Relaxed surfaces of Tl2Ru2O7 (Fd-3m)

Miller indices refer to the conventional cell with roughly a = 10.2 Å. A slab's termination, or an adsorbate's site, needn't be the most stable one. Unless it was free, the lattice is the bulk crystal's, which may come from another functional.

A (110) slab (28 O, 8 Ru and 8 Tl atoms, net moment 2.7 μB), relaxed in RPBE:
44
Lattice="7.3848 0 0 0 10.4811 0 0 0 21.8046" pbc="T T F"
O 1.493 9.869 6.281
O 3.734 7.81 6.735
Tl 1.702 2.77 6.8
Ru 2.462 8.806 7.208
O 7.287 4.609 7.648
O 3.652 4.526 7.73
O 1.742 8.618 8.93
O 1.596 1.334 8.953
O 5.653 9.316 8.987
Tl 3.781 0.272 9.062
Tl 7.274 0.131 9.244
O 5.487 1.888 9.321
Ru 7.289 4.957 9.333
Ru 3.624 4.953 9.403
O 5.472 5.601 9.448
O 1.752 4.393 9.653
O 0.235 6.641 10.029
O 3.345 6.693 9.97
O 3.891 3.677 10.724
O 6.968 3.716 10.689
Ru 1.798 7.764 10.704
Tl 5.511 7.779 10.748
Ru 5.41 2.4 11.103
O 3.899 1.139 11.343
Tl 1.763 2.458 11.254
O 3.312 8.937 11.253
O 0.291 8.981 11.251
O 7.022 1.157 11.385
O 1.812 6.848 12.23
O 5.441 9.493 12.649
O 1.771 0.357 12.734
Tl 7.313 5.246 12.843
O 5.726 6.508 12.816
Ru 3.531 10.008 12.839
Ru 7.35 10.129 12.819
O 5.435 3.431 12.927
O 1.429 3.914 13.153
Ru 5.733 1.799 13.696
O 4.121 1.057 13.993
Tl 3.377 5.166 14.003
O 0.37 8.891 14.052
O 3.196 8.936 14.16
O 7.122 1.023 14.449
Tl 5.627 7.962 14.942

A (110) slab with O added as an adsorbate (29 O, 8 Ru and 8 Tl atoms, net moment 1.8 μB), relaxed in RPBE with the first 24 atoms held:
45
Lattice="7.3848 0 0 0 10.4811 0 0 0 21.8046" pbc="T T F"
O 1.506 9.883 5.033
O 3.742 7.821 5.491
Tl 1.705 2.771 5.553
Ru 2.467 8.814 5.961
O 7.282 4.608 6.398
O 3.656 4.528 6.481
O 1.599 1.329 7.705
O 1.739 8.617 7.679
O 5.652 9.315 7.737
Tl 3.782 0.269 7.814
Tl 7.274 0.129 7.994
O 5.485 1.886 8.069
Ru 7.288 4.957 8.083
Ru 3.624 4.953 8.153
O 5.471 5.602 8.202
O 1.752 4.391 8.399
O 3.344 6.693 8.72
O 0.235 6.639 8.781
O 6.968 3.713 9.436
O 3.89 3.677 9.475
Ru 1.797 7.764 9.454
Tl 5.511 7.779 9.499
Ru 5.41 2.399 9.852
Tl 1.764 2.456 10.001
O 3.298 8.944 10.007
O 0.297 9.003 9.992
O 3.961 1.163 10.202
O 6.926 1.191 10.246
O 1.776 6.84 10.974
O 5.48 9.559 11.435
O 1.77 0.377 11.477
Tl 7.264 5.183 11.628
O 5.678 6.438 11.587
Ru 3.563 10.083 11.572
Ru 7.375 10.111 11.595
O 5.466 3.122 11.793
O 1.438 3.931 11.916
Tl 3.277 5.394 12.753
O 0.428 8.88 12.809
O 3.198 8.888 12.821
O 6.856 0.91 13.105
O 3.966 0.99 13.063
Ru 5.438 2.005 13.253
Tl 5.599 8.002 13.731
O 5.444 2.908 14.709

A (110) slab with O added as an adsorbate (29 O, 8 Ru and 8 Tl atoms, net moment 4.5 μB), relaxed in RPBE with the first 24 atoms held:
45
Lattice="7.3848 0 0 0 10.4811 0 0 0 21.8046" pbc="T T F"
O 1.506 9.883 5.033
O 3.742 7.821 5.491
Tl 1.705 2.771 5.553
Ru 2.467 8.814 5.961
O 7.282 4.608 6.398
O 3.656 4.528 6.481
O 1.599 1.329 7.705
O 1.739 8.617 7.679
O 5.652 9.315 7.737
Tl 3.782 0.269 7.814
Tl 7.274 0.129 7.994
O 5.485 1.886 8.069
Ru 7.288 4.957 8.083
Ru 3.624 4.953 8.153
O 5.471 5.602 8.202
O 1.752 4.391 8.399
O 3.344 6.693 8.72
O 0.235 6.639 8.781
O 6.968 3.713 9.436
O 3.89 3.677 9.475
Ru 1.797 7.764 9.454
Tl 5.511 7.779 9.499
Ru 5.41 2.399 9.852
Tl 1.764 2.456 10.001
O 3.304 8.94 10.012
O 0.292 9.001 9.989
O 3.952 1.161 10.169
O 6.924 1.187 10.248
O 1.768 6.836 10.968
O 5.476 9.572 11.429
O 1.784 0.363 11.491
Tl 7.259 5.175 11.629
O 5.682 6.442 11.591
Ru 3.581 10.078 11.593
Ru 7.373 10.115 11.591
O 5.488 3.132 11.786
O 1.435 3.922 11.911
Tl 3.274 5.381 12.75
O 0.413 8.88 12.801
O 3.197 8.859 12.811
O 4.017 0.977 13.013
O 6.894 0.93 13.108
Ru 5.471 2.015 13.257
Tl 5.591 7.992 13.714
O 5.397 2.936 14.7

A (110) slab with Cl added as an adsorbate (1 Cl, 28 O, 8 Ru and 8 Tl atoms, net moment 1.4 μB), relaxed in RPBE with the first 24 atoms held:
45
Lattice="7.3848 0 0 0 10.4811 0 0 0 21.8046" pbc="T T F"
O 1.506 9.883 5.033
O 3.742 7.821 5.491
Tl 1.705 2.771 5.553
Ru 2.467 8.814 5.961
O 7.282 4.608 6.398
O 3.656 4.528 6.481
O 1.599 1.329 7.705
O 1.739 8.617 7.679
O 5.652 9.315 7.737
Tl 3.782 0.269 7.814
Tl 7.274 0.129 7.994
O 5.485 1.886 8.069
Ru 7.288 4.957 8.083
Ru 3.624 4.953 8.153
O 5.471 5.602 8.202
O 1.752 4.391 8.399
O 3.344 6.693 8.72
O 0.235 6.639 8.781
O 6.968 3.713 9.436
O 3.89 3.677 9.475
Ru 1.797 7.764 9.454
Tl 5.511 7.779 9.499
Ru 5.41 2.399 9.852
Tl 1.764 2.456 10.001
O 0.276 9.002 9.952
O 3.331 8.951 10.011
O 3.953 1.151 10.151
O 6.892 1.215 10.354
O 1.792 6.873 10.976
O 1.764 0.345 11.47
O 5.472 9.567 11.512
Tl 7.273 5.192 11.636
O 5.719 6.492 11.584
Ru 3.555 10.028 11.631
Ru 0.019 10.08 11.59
O 5.474 3.327 11.744
O 1.445 3.924 11.902
O 3.893 1.058 12.846
Tl 3.337 5.219 12.836
O 0.443 8.823 12.777
O 3.167 8.841 12.841
Ru 5.51 1.886 12.893
O 6.941 0.879 13.174
Tl 5.636 7.956 13.73
Cl 5.24 2.947 14.895

A (110) slab with Cl added as an adsorbate (1 Cl, 28 O, 8 Ru and 8 Tl atoms, net moment 1 μB), relaxed in RPBE with the first 24 atoms held:
45
Lattice="7.3848 0 0 0 10.4811 0 0 0 21.8046" pbc="T T F"
O 1.506 9.883 5.033
O 3.742 7.821 5.491
Tl 1.705 2.771 5.553
Ru 2.467 8.814 5.961
O 7.282 4.608 6.398
O 3.656 4.528 6.481
O 1.599 1.329 7.705
O 1.739 8.617 7.679
O 5.652 9.315 7.737
Tl 3.782 0.269 7.814
Tl 7.274 0.129 7.994
O 5.485 1.886 8.069
Ru 7.288 4.957 8.083
Ru 3.624 4.953 8.153
O 5.471 5.602 8.202
O 1.752 4.391 8.399
O 3.344 6.693 8.72
O 0.235 6.639 8.781
O 6.968 3.713 9.436
O 3.89 3.677 9.475
Ru 1.797 7.764 9.454
Tl 5.511 7.779 9.499
Ru 5.41 2.399 9.852
Tl 1.764 2.456 10.001
O 3.275 9.018 9.907
O 0.264 8.961 10.062
O 3.928 1.174 10.172
O 6.959 1.183 10.214
O 1.817 6.909 10.974
O 5.436 9.505 11.244
O 1.744 0.418 11.44
O 5.174 6.5 11.513
Ru 3.522 10.095 11.503
Ru 7.266 10.167 11.539
O 5.663 2.963 11.762
Tl 3.676 5.152 11.78
O 2.146 3.802 11.937
O 3.081 8.871 12.706
O 4.327 0.7 13.024
Ru 5.839 1.663 13.033
O 0.094 9.533 13.116
Tl 5.261 7.789 13.74
Tl 0.895 4.607 13.929
O 6.816 1.893 14.39
Cl 3.762 5.281 14.628
